Relaxed structures from a DFT study of Te on Si's site at the Frank partial of interstitial type in Si (Fd-3m)

They can include metastable forms and reference structures, such as a clean host or a free molecule. Learned potentials proposed many of the starting structures, and made any amorphous part.

The defect in the dipole's cell (Si623Te, charge +2), relaxed in r2SCAN:
624
Lattice="20.0514 -20.3168 -0.0005 20.2121 20.3168 -0.0013 0 0 15.3992" pbc="T T T"
Si 25.358 -12.397 0.021
Si 18.647 -9.757 0.017
Si 14.138 -9.131 0.002
Si 20.897 -9.016 0.039
Si 14.141 -6.748 0.042
Si 25.547 6.807 0.038
Si 18.797 9.022 0.039
Si 25.58 9.2 0
Si 21.044 9.774 0.016
Si 14.337 12.394 0.021
Si 25.371 -10.054 0.059
Si 27.657 -9.532 0.103
Si 27.653 -7.15 0.12
Si 20.912 -6.667 0.079
Si 29.923 -6.588 0.132
Si 23.194 -5.996 0.101
Si 16.375 -5.887 0.067
Si 23.215 -3.624 0.141
Si 16.382 -3.51 0.118
Si 11.799 -2.805 0.12
Si 18.659 -2.736 0.129
Si 21.025 2.749 0.127
Te 28.001 2.794 0.085
Si 23.299 3.545 0.115
Si 16.449 3.605 0.14
Si 23.318 5.924 0.064
Si 16.493 5.98 0.1
Si 9.776 6.557 0.132
Si 18.77 6.672 0.078
Si 12.041 7.136 0.12
Si 12.039 9.517 0.104
Si 14.322 10.051 0.059
Si 29.946 -4.195 0.178
Si 25.512 -2.959 0.169
Si 18.703 -0.365 0.193
Si 20.978 0.377 0.194
Si 14.163 2.895 0.168
Si 9.756 4.161 0.177
Si 25.413 -0.54 0.284
Si 14.172 0.475 0.28
Si 11.911 -0.292 0.426
Si 27.712 -0.18 0.482
Si 8.296 -1.335 1.471
Si 31.359 1.35 1.47
Si 6.009 -1.134 1.596
Si 33.657 1.149 1.607
Si 35.839 -1.946 1.74
Si 33.727 -1.115 1.66
Si 5.948 1.127 1.655
Si 3.838 1.957 1.739
Si 37.806 1.982 1.734
Si 22.084 18.35 1.731
Si 19.937 19.158 1.749
Si 19.742 -19.148 1.751
Si 17.564 -15.994 1.835
Si 6.384 -4.76 1.839
Si 8.502 -3.629 1.839
Si 33.339 4.8 1.837
Si 22.128 16.009 1.834
Si 24.116 -16.061 1.869
Si 19.759 -15.202 1.854
Si 26.441 -13.254 1.945
Si 13.093 -13.189 1.869
Si 19.753 -12.872 1.897
Si 15.276 -12.219 1.888
Si 21.988 -12.148 1.919
Si 15.277 -9.862 1.925
Si 10.814 -9.554 1.891
Si 17.506 -9.013 1.947
Si 10.855 -7.178 1.888
Si 33.333 -4.741 1.901
Si 35.625 -4.248 1.87
Si 31.224 3.654 1.856
Si 6.361 4.738 1.898
Si 28.854 7.245 1.894
Si 22.192 9.037 1.945
Si 28.886 9.622 1.891
Si 24.419 9.898 1.923
Si 17.705 12.154 1.919
Si 24.43 12.255 1.884
Si 19.938 12.885 1.896
Si 13.254 13.25 1.947
Si 26.613 13.232 1.864
Si 19.935 15.216 1.853
Si 28.74 -10.447 2.033
Si 22.006 -9.814 1.962
Si 24.283 -9.195 1.987
Si 31.005 -7.51 2.045
Si 24.299 -6.834 2.025
Si 17.517 -6.652 1.989
Si 12.979 -6.02 1.971
Si 19.779 -5.883 2.009
Si 12.965 -3.586 2.036
Si 24.43 2.734 2.047
Si 19.878 3.532 2.05
Si 19.911 5.895 2.006
Si 26.721 6.096 1.965
Si 13.107 6.204 2.048
Si 22.171 6.676 1.988
Si 15.387 6.826 2.022
Si 8.694 7.491 2.042
Si 15.41 9.188 1.986
Si 17.683 9.819 1.961
Si 10.957 10.43 2.033
Si 26.582 -6.23 2.052
Si 26.612 -3.828 2.097
Si 19.805 -3.52 2.051
Si 22.093 -2.796 2.073
Si 15.226 -2.732 2.051
Si 22.103 -0.419 2.13
Si 17.566 0.423 2.126
Si 17.59 2.799 2.068
Si 10.79 3.156 2.136
Si 13.069 3.799 2.083
Si 28.903 -3.244 2.155
Si 15.3 -0.338 2.178
Si 24.369 0.336 2.198
Si 26.647 3.675 2.172
Si 10.874 0.72 2.426
Si 28.829 -0.83 2.512
Si 8.822 -0.066 3.334
Si 30.874 0.067 3.341
Si 5.032 -1.923 3.543
Si 34.645 1.944 3.548
Si 32.542 -1.598 3.586
Si 2.876 -1.157 3.646
Si 36.802 1.17 3.647
Si 7.148 1.597 3.575
Si 20.753 -18.342 3.68
Si 36.838 -1.143 3.664
Si 2.839 1.155 3.663
Si 18.925 18.354 3.679
Si 20.831 -16.001 3.774
Si 23.048 -15.264 3.797
Si 16.477 -15.221 3.766
Si 23.077 -12.951 3.842
Si 16.436 -12.9 3.809
Si 18.649 -12.095 3.826
Si 11.96 -10.217 3.815
Si 9.707 -6.528 3.803
Si 5.18 -4.212 3.754
Si 9.726 -4.14 3.788
Si 32.251 -3.886 3.823
Si 7.444 3.881 3.82
Si 29.973 4.189 3.786
Si 34.523 4.235 3.759
Si 30 6.578 3.803
Si 32.133 7.736 3.795
Si 27.74 10.267 3.818
Si 21.05 12.114 3.824
Si 27.784 12.63 3.795
Si 23.261 12.924 3.806
Si 16.615 12.957 3.841
Si 23.225 15.245 3.764
Si 16.644 15.271 3.797
Si 18.859 16.012 3.774
Si 25.357 -12.398 3.871
Si 25.371 -10.056 3.911
Si 18.65 -9.755 3.869
Si 14.12 -9.155 3.853
Si 20.898 -9.011 3.89
Si 14.134 -6.764 3.892
Si 20.919 -6.661 3.93
Si 16.369 -5.895 3.918
Si 23.325 5.917 3.914
Si 16.493 5.98 3.95
Si 18.771 6.671 3.929
Si 25.556 6.803 3.898
Si 18.797 9.021 3.888
Si 25.58 9.197 3.85
Si 21.044 9.774 3.867
Si 14.322 10.052 3.91
Si 14.338 12.395 3.873
Si 27.657 -9.533 3.956
Si 27.654 -7.153 3.975
Si 29.923 -6.591 3.99
Si 23.198 -5.979 3.952
Si 23.236 -3.603 3.994
Si 16.378 -3.516 3.969
Si 25.523 -2.903 4.024
Si 11.798 -2.805 3.97
Si 18.656 -2.739 3.98
Si 18.701 -0.367 4.044
Si 20.974 0.376 4.049
Si 21.026 2.748 3.979
Si 27.923 2.809 3.992
Si 14.163 2.894 4.018
Si 23.303 3.536 3.978
Si 16.449 3.605 3.99
Si 9.756 4.162 4.027
Si 9.776 6.557 3.983
Si 12.041 7.137 3.97
Si 12.04 9.517 3.955
Si 29.947 -4.202 4.051
Si 25.509 -0.481 4.14
Si 14.171 0.475 4.13
Si 11.911 -0.292 4.276
Si 27.768 0.279 4.296
Si 8.295 -1.334 5.321
Si 31.383 1.348 5.329
Si 6.007 -1.133 5.446
Si 33.738 -1.116 5.513
Si 5.947 1.128 5.505
Si 33.673 1.146 5.451
Si 19.741 -19.147 5.601
Si 35.846 -1.948 5.592
Si 3.836 1.956 5.59
Si 37.806 1.982 5.583
Si 22.083 18.351 5.581
Si 19.936 19.159 5.6
Si 24.116 -16.062 5.719
Si 17.564 -15.994 5.685
Si 19.758 -15.201 5.703
Si 13.086 -13.201 5.716
Si 19.756 -12.871 5.747
Si 15.268 -12.225 5.736
Si 10.811 -9.564 5.739
Si 10.856 -7.185 5.736
Si 6.383 -4.76 5.689
Si 35.627 -4.249 5.72
Si 8.501 -3.628 5.689
Si 31.195 3.649 5.683
Si 6.361 4.737 5.748
Si 33.311 4.79 5.686
Si 28.841 7.224 5.735
Si 28.889 9.604 5.737
Si 24.43 12.253 5.734
Si 19.938 12.885 5.746
Si 26.611 13.232 5.714
Si 19.936 15.216 5.702
Si 22.128 16.011 5.683
Si 26.441 -13.255 5.795
Si 21.99 -12.145 5.769
Si 15.274 -9.868 5.774
Si 22.01 -9.81 5.812
Si 24.285 -9.188 5.837
Si 17.503 -9.015 5.796
Si 17.517 -6.654 5.838
Si 12.977 -6.025 5.82
Si 33.334 -4.738 5.751
Si 26.724 6.054 5.816
Si 22.175 6.673 5.837
Si 22.193 9.035 5.794
Si 15.41 9.188 5.836
Si 17.684 9.819 5.81
Si 24.419 9.895 5.773
Si 17.706 12.154 5.768
Si 13.254 13.252 5.797
Si 28.741 -10.448 5.884
Si 31.006 -7.51 5.9
Si 24.305 -6.825 5.873
Si 26.586 -6.212 5.899
Si 19.779 -5.883 5.858
Si 26.621 -3.805 5.937
Si 12.965 -3.589 5.885
Si 19.808 -3.52 5.9
Si 22.095 -2.792 5.921
Si 15.225 -2.734 5.9
Si 24.467 2.743 5.9
Si 17.591 2.798 5.918
Si 19.878 3.531 5.901
Si 26.724 3.613 5.888
Si 13.069 3.798 5.933
Si 19.913 5.894 5.856
Si 13.108 6.204 5.898
Si 15.387 6.825 5.872
Si 8.694 7.49 5.893
Si 10.957 10.43 5.886
Si 28.9 -3.166 5.991
Si 22.117 -0.416 5.977
Si 15.299 -0.34 6.028
Si 24.382 0.347 6.032
Si 17.564 0.423 5.976
Si 10.79 3.155 5.986
Si 28.816 -0.725 6.294
Si 10.874 0.72 6.275
Si 8.822 -0.065 7.183
Si 30.864 0.074 7.192
Si 5.029 -1.921 7.393
Si 32.536 -1.59 7.431
Si 7.147 1.597 7.424
Si 34.647 1.941 7.399
Si 20.75 -18.342 7.532
Si 2.874 -1.157 7.498
Si 36.842 -1.143 7.516
Si 2.837 1.155 7.515
Si 36.803 1.17 7.498
Si 18.927 18.354 7.531
Si 20.831 -16.001 7.623
Si 23.049 -15.263 7.646
Si 16.469 -15.223 7.614
Si 9.707 -6.532 7.65
Si 5.178 -4.21 7.604
Si 9.726 -4.143 7.636
Si 29.966 4.175 7.626
Si 34.513 4.232 7.6
Si 29.993 6.567 7.646
Si 32.125 7.731 7.64
Si 27.784 12.624 7.642
Si 23.223 15.247 7.613
Si 16.646 15.27 7.647
Si 18.86 16.012 7.623
Si 16.434 -12.902 7.656
Si 23.079 -12.95 7.691
Si 25.358 -12.396 7.72
Si 18.646 -12.096 7.675
Si 11.958 -10.222 7.663
Si 18.649 -9.756 7.717
Si 14.118 -9.157 7.701
Si 20.898 -9.01 7.739
Si 14.133 -6.766 7.741
Si 32.249 -3.877 7.67
Si 7.443 3.881 7.669
Si 25.56 6.794 7.735
Si 18.797 9.021 7.738
Si 25.581 9.188 7.698
Si 21.044 9.773 7.715
Si 27.739 10.26 7.661
Si 21.05 12.114 7.674
Si 14.339 12.395 7.721
Si 23.26 12.926 7.653
Si 16.616 12.956 7.691
Si 25.373 -10.053 7.758
Si 27.658 -9.527 7.803
Si 27.654 -7.146 7.82
Si 20.92 -6.66 7.779
Si 29.918 -6.566 7.833
Si 23.199 -5.975 7.8
Si 16.368 -5.896 7.766
Si 23.24 -3.6 7.841
Si 16.379 -3.517 7.818
Si 11.797 -2.807 7.819
Si 18.657 -2.738 7.829
Si 21.033 2.749 7.827
Si 27.904 2.821 7.813
Si 23.31 3.534 7.815
Si 16.449 3.605 7.84
Si 23.328 5.914 7.763
Si 16.493 5.979 7.799
Si 9.776 6.556 7.832
Si 18.771 6.671 7.777
Si 12.042 7.135 7.82
Si 12.041 9.514 7.804
Si 14.323 10.052 7.759
Si 29.939 -4.167 7.879
Si 25.526 -2.893 7.868
Si 18.704 -0.367 7.892
Si 20.978 0.377 7.892
Si 14.163 2.894 7.867
Si 9.756 4.161 7.877
Si 25.515 -0.471 7.98
Si 14.171 0.474 7.979
Si 11.91 -0.293 8.125
Si 27.772 0.301 8.134
Si 8.296 -1.334 9.169
Si 31.384 1.353 9.176
Si 6.008 -1.133 9.296
Si 33.671 1.147 9.303
Si 35.842 -1.948 9.441
Si 33.734 -1.115 9.361
Si 5.947 1.127 9.355
Si 3.837 1.957 9.44
Si 37.8 1.981 9.437
Si 22.082 18.35 9.433
Si 19.738 -19.147 9.454
Si 17.565 -15.994 9.53
Si 6.383 -4.758 9.537
Si 8.502 -3.628 9.537
Si 31.196 3.654 9.521
Si 33.311 4.792 9.531
Si 22.128 16.009 9.534
Si 19.934 19.158 9.453
Si 24.116 -16.061 9.568
Si 19.759 -15.201 9.552
Si 26.441 -13.254 9.644
Si 13.087 -13.198 9.559
Si 19.756 -12.871 9.595
Si 15.269 -12.223 9.583
Si 21.99 -12.145 9.618
Si 15.275 -9.867 9.622
Si 10.811 -9.563 9.586
Si 17.503 -9.014 9.644
Si 10.856 -7.184 9.584
Si 33.335 -4.738 9.595
Si 35.627 -4.249 9.568
Si 6.361 4.738 9.597
Si 28.84 7.227 9.576
Si 22.193 9.036 9.643
Si 28.888 9.606 9.583
Si 24.417 9.901 9.614
Si 17.706 12.153 9.619
Si 24.429 12.257 9.581
Si 19.938 12.885 9.596
Si 26.611 13.234 9.56
Si 13.254 13.253 9.644
Si 19.935 15.216 9.553
Si 28.741 -10.447 9.73
Si 22.01 -9.81 9.66
Si 24.286 -9.187 9.685
Si 31.005 -7.508 9.735
Si 24.306 -6.824 9.72
Si 17.517 -6.654 9.687
Si 26.586 -6.211 9.746
Si 12.977 -6.024 9.668
Si 19.779 -5.882 9.706
Si 12.965 -3.589 9.734
Si 19.808 -3.519 9.749
Si 15.226 -2.734 9.749
Si 24.466 2.745 9.744
Si 19.879 3.532 9.746
Si 26.723 3.616 9.715
Si 19.913 5.895 9.705
Si 26.724 6.057 9.662
Si 13.108 6.203 9.748
Si 22.174 6.673 9.682
Si 15.387 6.825 9.721
Si 8.694 7.49 9.741
Si 15.41 9.188 9.685
Si 17.684 9.818 9.66
Si 10.957 10.431 9.729
Si 26.622 -3.803 9.78
Si 28.9 -3.161 9.837
Si 22.096 -2.791 9.767
Si 22.116 -0.415 9.823
Si 17.566 0.423 9.823
Si 17.592 2.798 9.767
Si 10.79 3.155 9.835
Si 13.069 3.798 9.783
Si 15.3 -0.339 9.877
Si 24.38 0.349 9.871
Si 28.811 -0.717 10.134
Si 10.874 0.719 10.125
Si 8.822 -0.066 11.033
Si 30.859 0.078 11.038
Si 5.032 -1.923 11.243
Si 32.529 -1.591 11.278
Si 2.877 -1.158 11.347
Si 7.149 1.597 11.274
Si 34.637 1.942 11.254
Si 20.75 -18.341 11.382
Si 36.834 -1.144 11.368
Si 2.838 1.155 11.364
Si 36.795 1.17 11.354
Si 34.526 4.236 11.437
Si 18.922 18.354 11.382
Si 20.831 -16 11.472
Si 23.049 -15.263 11.496
Si 16.48 -15.22 11.461
Si 23.077 -12.95 11.54
Si 16.438 -12.899 11.502
Si 18.65 -12.094 11.523
Si 11.959 -10.215 11.512
Si 14.121 -9.154 11.549
Si 9.707 -6.526 11.497
Si 5.18 -4.212 11.454
Si 9.726 -4.138 11.485
Si 32.253 -3.882 11.516
Si 7.443 3.881 11.519
Si 29.971 4.192 11.461
Si 29.999 6.582 11.487
Si 32.133 7.739 11.485
Si 25.577 9.207 11.542
Si 27.739 10.272 11.503
Si 21.05 12.114 11.524
Si 27.784 12.633 11.488
Si 23.262 12.924 11.505
Si 16.615 12.957 11.541
Si 23.225 15.245 11.464
Si 16.644 15.271 11.496
Si 18.858 16.011 11.474
Si 25.358 -12.397 11.569
Si 25.371 -10.055 11.607
Si 18.651 -9.755 11.565
Si 20.899 -9.01 11.587
Si 14.134 -6.763 11.59
Si 20.919 -6.66 11.627
Si 23.199 -5.978 11.648
Si 16.369 -5.895 11.615
Si 27.917 2.815 11.634
Si 23.324 5.92 11.613
Si 16.493 5.98 11.649
Si 18.771 6.671 11.627
Si 25.55 6.817 11.564
Si 18.797 9.022 11.588
Si 21.044 9.774 11.564
Si 14.322 10.052 11.608
Si 14.337 12.395 11.57
Si 27.657 -9.532 11.651
Si 27.653 -7.15 11.664
Si 29.922 -6.587 11.674
Si 29.946 -4.196 11.706
Si 23.237 -3.602 11.688
Si 16.379 -3.516 11.667
Si 25.524 -2.901 11.712
Si 11.798 -2.805 11.668
Si 18.657 -2.738 11.677
Si 18.702 -0.366 11.741
Si 20.977 0.377 11.738
Si 21.027 2.749 11.676
Si 14.163 2.894 11.717
Si 23.304 3.538 11.653
Si 16.449 3.605 11.689
Si 9.757 4.161 11.726
Si 9.776 6.557 11.681
Si 12.041 7.136 11.669
Si 12.039 9.517 11.651
Si 25.504 -0.48 11.818
Si 14.172 0.475 11.829
Si 11.912 -0.292 11.975
Si 27.755 0.283 11.984
Si 8.297 -1.335 13.02
Si 31.362 1.346 13.034
Si 6.009 -1.134 13.145
Si 33.719 -1.117 13.212
Si 5.949 1.127 13.204
Si 33.659 1.148 13.16
Si 19.739 -19.148 13.303
Si 35.832 -1.947 13.294
Si 3.838 1.957 13.289
Si 37.802 1.982 13.286
Si 31.236 3.661 13.328
Si 22.084 18.35 13.281
Si 19.936 19.158 13.3
Si 24.116 -16.061 13.418
Si 17.565 -15.994 13.382
Si 19.76 -15.202 13.402
Si 13.096 -13.183 13.404
Si 19.754 -12.871 13.445
Si 15.279 -12.216 13.431
Si 10.814 -9.551 13.434
Si 10.855 -7.176 13.432
Si 6.384 -4.76 13.388
Si 33.331 -4.74 13.446
Si 35.624 -4.249 13.418
Si 8.503 -3.629 13.388
Si 26.64 3.715 13.411
Si 6.362 4.737 13.447
Si 33.347 4.808 13.377
Si 28.853 7.255 13.414
Si 28.886 9.629 13.428
Si 24.43 12.255 13.434
Si 19.938 12.885 13.445
Si 26.613 13.231 13.412
Si 19.935 15.215 13.403
Si 22.129 16.009 13.383
Si 26.441 -13.254 13.494
Si 21.99 -12.146 13.468
Si 15.279 -9.86 13.471
Si 22.008 -9.811 13.509
Si 24.285 -9.192 13.534
Si 17.507 -9.012 13.493
Si 17.518 -6.651 13.536
Si 12.979 -6.019 13.518
Si 26.714 6.126 13.503
Si 22.171 6.676 13.532
Si 22.192 9.038 13.493
Si 15.41 9.188 13.535
Si 17.684 9.819 13.51
Si 24.419 9.897 13.469
Si 17.705 12.154 13.469
Si 13.253 13.251 13.495
Si 28.739 -10.447 13.58
Si 31.004 -7.509 13.587
Si 24.302 -6.829 13.569
Si 26.587 -6.223 13.594
Si 19.78 -5.883 13.555
Si 26.621 -3.814 13.622
Si 12.965 -3.586 13.583
Si 19.806 -3.52 13.598
Si 22.094 -2.795 13.615
Si 15.227 -2.732 13.599
Si 24.435 2.741 13.598
Si 17.59 2.799 13.617
Si 19.877 3.532 13.596
Si 13.069 3.799 13.633
Si 19.911 5.895 13.556
Si 13.107 6.204 13.597
Si 15.387 6.826 13.571
Si 8.694 7.49 13.591
Si 10.957 10.43 13.58
Si 28.919 -3.229 13.666
Si 22.106 -0.417 13.673
Si 15.3 -0.338 13.727
Si 24.374 0.335 13.709
Si 17.566 0.423 13.674
Si 10.79 3.155 13.686
Si 28.821 -0.807 13.95
Si 10.875 0.72 13.975
Si 8.823 -0.066 14.883
Si 30.838 0.07 14.897
Si 5.032 -1.923 15.092
Si 32.52 -1.592 15.135
Si 7.149 1.597 15.124
Si 34.639 1.939 15.102
Si 20.753 -18.341 15.23
Si 2.877 -1.158 15.196
Si 36.838 -1.145 15.214
Si 2.84 1.155 15.213
Si 36.798 1.168 15.201
Si 18.925 18.353 15.229
Si 20.831 -16 15.323
Si 23.049 -15.263 15.346
Si 16.478 -15.222 15.314
Si 5.18 -4.212 15.304
Si 9.727 -4.14 15.336
Si 34.524 4.23 15.298
Si 30.239 4.401 15.306
Si 30.045 6.721 15.342
Si 32.187 7.802 15.339
Si 27.786 12.629 15.342
Si 23.225 15.246 15.314
Si 16.643 15.271 15.347
Si 18.858 16.011 15.323
Si 16.433 -12.901 15.356
Si 23.077 -12.95 15.39
Si 18.647 -12.097 15.374
Si 11.98 -10.17 15.363
Si 9.709 -6.529 15.35
Si 32.253 -3.884 15.371
Si 7.443 3.881 15.369
Si 27.741 10.265 15.362
Si 21.05 12.115 15.374
Si 23.261 12.925 15.355
Si 16.615 12.957 15.391
